Relaxed structures from a DFT study of interstitial B at the Σ5 (310)[001] symmetric tilt grain boundary in L12 Al3Sc

They can include metastable forms and reference structures, such as a clean host or a free molecule. Learned potentials proposed many of the starting structures, and made any amorphous part.

A bicrystal and its third vector (Al132BSc44), relaxed in r2SCAN:
177
Lattice="8.1732 0 0 4.0866 12.923 -0.002 0 -0.0046 29.1548" pbc="T T T"
Al 3.064 8.679 0.652
Al 7.151 8.678 0.651
Al 3.064 2.186 0.862
Al 7.151 2.186 0.862
Al 1.021 0.283 1.24
Al 5.108 0.283 1.24
Al 5.107 6.668 1.211
Al 9.195 6.668 1.211
Al 3.064 4.719 1.863
Al 7.151 4.718 1.862
Sc 7.151 11.264 1.942
Sc 11.238 11.265 1.942
Al 5.106 9.307 2.431
Al 9.196 9.307 2.431
Al 1.021 2.926 2.503
Al 5.108 2.926 2.503
Al 3.064 0.921 3.249
Al 7.151 0.921 3.248
Sc 3.064 7.353 3.225
Sc 7.151 7.356 3.219
Al 5.109 11.906 3.843
Al 9.194 11.906 3.843
Al 5.111 5.433 3.864
Al 9.192 5.433 3.864
Sc 3.064 3.524 4.539
Sc 7.151 3.52 4.536
Al 7.151 9.947 4.485
Al 11.238 9.944 4.486
Al 1.022 1.567 5.143
Al 5.107 1.567 5.143
Al 5.106 8.01 5.156
Al 9.196 8.01 5.156
Al 3.064 6.084 5.841
Al 7.151 6.076 5.817
Sc 7.151 12.546 5.774
Sc 11.238 12.546 5.77
Al 5.109 10.592 6.417
Al 9.193 10.592 6.417
Al 5.107 4.152 6.475
Al 9.195 4.152 6.475
Al 3.064 2.201 7.099
Al 7.151 2.199 7.103
Sc 7.151 8.643 7.105
Sc 3.064 8.655 7.132
Al 1.021 0.267 7.715
Al 5.108 0.267 7.715
Al 5.112 6.716 7.78
Al 9.19 6.716 7.78
Al 11.238 11.257 8.324
Sc 3.065 4.771 8.441
Sc 7.151 4.77 8.422
Al 7.151 11.241 8.351
Al 5.128 9.3 9.019
Al 9.174 9.3 9.019
Al 1.02 2.826 9.059
Al 5.109 2.826 9.059
Sc 3.064 0.881 9.654
Sc 7.151 0.861 9.665
Al 7.151 7.336 9.736
Al 3.064 7.337 9.821
Al 5.128 11.907 10.28
Al 9.175 11.907 10.28
Al 5.115 5.41 10.38
Al 9.187 5.41 10.38
Sc 7.151 9.966 10.9
Sc 11.238 10.04 10.851
Al 3.064 3.385 11.01
Al 7.151 3.395 11
Al 1.018 1.481 11.645
Al 5.11 1.481 11.645
Al 5.164 8.058 11.807
Al 9.138 8.058 11.807
B 3.065 8.014 11.879
Al 7.151 12.499 12.313
Al 11.238 12.475 12.344
Sc 7.151 5.973 12.383
Sc 3.064 5.828 12.529
Al 5.15 3.952 12.691
Al 9.152 3.952 12.691
Al 5.137 10.698 12.796
Al 9.165 10.698 12.796
Sc 3.064 2.235 13.799
Sc 7.151 2.195 13.818
Al 1.035 0.181 14.046
Al 5.094 0.181 14.046
Sc 3.064 8.881 14.094
Sc 7.151 8.928 14.162
Al 5.149 6.773 14.258
Al 9.153 6.773 14.258
Al 5.08 4.225 15.221
Al 9.221 4.225 15.221
Al 5.098 10.731 15.441
Al 9.204 10.731 15.441
Al 3.064 6.241 15.785
Al 7.151 6.235 15.846
Al 7.151 12.633 15.845
Al 11.238 12.64 15.826
Sc 1.023 1.653 16.536
Sc 5.106 1.653 16.536
Al 5.115 8.206 16.464
Al 9.187 8.206 16.464
Al 3.064 3.603 17.024
Al 7.151 3.599 17.011
Al 7.151 10 17.088
Al 11.238 9.994 17.085
Sc 5.108 5.555 17.802
Sc 9.194 5.555 17.802
Al 5.108 11.996 17.837
Al 9.194 11.996 17.837
Al 3.064 1.011 18.442
Al 7.151 1.005 18.437
Al 3.064 7.486 18.439
Al 7.151 7.486 18.458
Al 1.019 2.966 19.078
Al 5.11 2.966 19.078
Sc 5.104 9.4 19.126
Sc 9.199 9.4 19.126
Al 3.064 4.899 19.734
Al 7.151 4.9 19.739
Al 7.151 11.35 19.741
Al 11.238 11.353 19.737
Sc 1.02 0.369 20.373
Sc 5.109 0.369 20.373
Al 5.108 6.833 20.4
Al 9.194 6.833 20.4
Al 3.064 2.318 21.019
Al 7.151 2.317 21.021
Al 3.064 8.763 21.057
Al 7.151 8.763 21.056
Sc 5.107 4.259 21.696
Sc 9.195 4.259 21.696
Al 5.107 10.711 21.696
Al 9.195 10.711 21.696
Al 3.064 6.195 22.329
Al 7.151 6.194 22.329
Al 7.151 12.647 22.318
Al 11.238 12.648 22.318
Al 1.021 1.67 22.955
Al 5.107 1.67 22.955
Sc 5.108 8.131 23.006
Sc 9.194 8.131 23.006
Al 3.064 3.624 23.629
Al 7.151 3.624 23.629
Al 7.151 10.07 23.651
Al 11.238 10.07 23.651
Al 5.109 5.558 24.326
Al 9.194 5.558 24.326
Sc 5.108 12.023 24.258
Sc 9.194 12.023 24.258
Al 3.064 1.019 24.885
Al 7.151 1.019 24.884
Al 3.064 7.451 24.945
Al 7.151 7.451 24.944
Sc 1.022 2.961 25.494
Sc 5.107 2.961 25.494
Al 5.108 9.478 25.597
Al 9.194 9.478 25.597
Al 7.151 11.396 26.232
Al 11.238 11.397 26.231
Al 3.064 4.856 26.347
Al 7.151 4.855 26.347
Al 1.021 0.439 26.901
Al 5.108 0.439 26.901
Sc 5.108 6.893 26.949
Sc 9.195 6.893 26.949
Al 3.064 8.88 27.271
Al 7.151 8.879 27.271
Al 3.064 2.251 27.373
Al 7.151 2.252 27.371
Sc 5.107 10.687 28.377
Sc 9.195 10.687 28.377
Al 7.151 12.729 28.608
Al 11.238 12.732 28.609
Sc 5.107 3.982 28.731
Sc 9.195 3.982 28.731
Al 3.064 6.114 28.775
Al 7.151 6.114 28.774

A bicrystal and its third vector (Al66BSc22), relaxed in r2SCAN:
89
Lattice="4.0866 0 0 0 12.923 -0.0004 0 -0.0008 29.1867" pbc="T T T"
Al 3.065 8.684 0.653
Al 3.065 2.188 0.858
Al 1.022 0.293 1.228
Al 1.022 6.676 1.211
Al 3.065 4.725 1.863
Sc 3.065 11.276 1.937
Al 1.022 9.314 2.43
Al 1.021 2.941 2.504
Al 3.065 0.936 3.246
Sc 3.065 7.363 3.228
Al 1.022 11.92 3.836
Al 1.022 5.444 3.872
Sc 3.065 3.537 4.544
Al 3.065 9.955 4.48
Al 1.022 1.579 5.138
Al 1.022 8.019 5.158
Al 3.065 6.09 5.844
Sc 3.065 12.559 5.763
Al 1.022 10.6 6.406
Al 1.022 4.161 6.484
Al 3.065 2.207 7.099
Sc 3.065 8.655 7.119
Al 1.022 0.276 7.704
Al 1.022 6.726 7.83
Al 3.065 11.261 8.315
Sc 3.065 4.763 8.436
Al 1.022 9.326 8.993
Al 1.022 2.823 9.06
Sc 3.065 0.866 9.651
Al 3.065 7.324 9.81
Al 1.021 11.925 10.267
Al 1.022 5.364 10.404
Sc 3.065 10.045 10.857
Al 3.065 3.368 11.006
Al 1.021 1.457 11.646
B 3.065 7.985 11.859
Al 1.022 8.089 11.885
Al 3.065 12.507 12.342
Sc 3.065 5.81 12.57
Al 1.021 3.89 12.696
Al 1.021 10.747 12.814
Sc 3.065 2.219 13.834
Al 1.021 0.194 14.075
Sc 3.065 8.89 14.104
Al 1.022 6.777 14.343
Al 1.021 4.226 15.223
Al 1.021 10.744 15.461
Al 3.065 6.23 15.853
Al 3.065 12.654 15.864
Al 1.021 8.228 16.512
Sc 1.021 1.665 16.564
Al 3.065 3.608 17.039
Al 3.065 10.015 17.11
Sc 1.021 5.564 17.825
Al 1.021 12.008 17.862
Al 3.065 1.019 18.467
Al 3.065 7.499 18.477
Al 1.022 2.976 19.106
Sc 1.021 9.416 19.159
Al 3.065 4.909 19.764
Al 3.065 11.365 19.768
Sc 1.021 0.379 20.403
Al 1.022 6.843 20.427
Al 3.065 2.328 21.049
Al 3.065 8.773 21.086
Sc 1.021 4.268 21.725
Al 1.021 10.721 21.725
Al 3.065 12.658 22.347
Al 3.065 6.205 22.355
Al 1.021 1.68 22.985
Sc 1.021 8.141 23.031
Al 3.065 3.635 23.66
Al 3.065 10.078 23.68
Sc 1.021 12.031 24.286
Al 1.021 5.569 24.355
Al 3.065 1.028 24.916
Al 3.065 7.462 24.974
Sc 1.021 2.973 25.526
Al 1.021 9.487 25.626
Al 3.065 11.405 26.26
Al 3.065 4.866 26.377
Al 1.021 0.448 26.93
Sc 1.021 6.902 26.977
Al 3.065 8.887 27.303
Al 3.065 2.262 27.402
Sc 1.022 10.695 28.407
Al 3.065 12.739 28.636
Sc 1.021 3.993 28.764
Al 3.065 6.127 28.804
